Relaxed point defects in La2GdGaO6 (Cmc21)

Each is one defect in a periodic cell, named by the atoms that it adds and removes. Nearby atoms may have rearranged, and its site needn't be the most stable one. Unless it was free, the lattice is the bulk crystal's, which may come from another functional.

One interstitial O atom (Ga2Gd2La4O13), relaxed in r2SCAN with the lattice free:
21
Lattice="0 -0.0204 -5.642 -4.6691 -5.8961 -0.0211 0 11.7922 0.0421" pbc="T T T"
O -3.28 3.135 -5.598
O -1.384 9.031 -5.577
O -4.667 -2.821 -5.455
O -4.667 0.654 -5.225
Ga -4.667 2.369 -4.568
La -2.819 -1.316 -4.424
La -1.845 4.581 -4.403
Gd -4.667 -4.8 -4.147
O -4.667 -0.222 -2.944
O -1.462 -0.218 -2.856
O -4.667 2.711 -2.755
O -3.202 5.678 -2.835
O -3.28 -3.186 -2.73
O -1.385 2.71 -2.709
Ga -4.667 -2.678 -1.635
O -4.667 -0.797 -1.581
La -2.887 1.243 -1.547
La -1.777 7.14 -1.526
Gd -4.667 4.709 -1.315
O -1.428 0.172 -0.042
O -3.236 6.068 -0.021
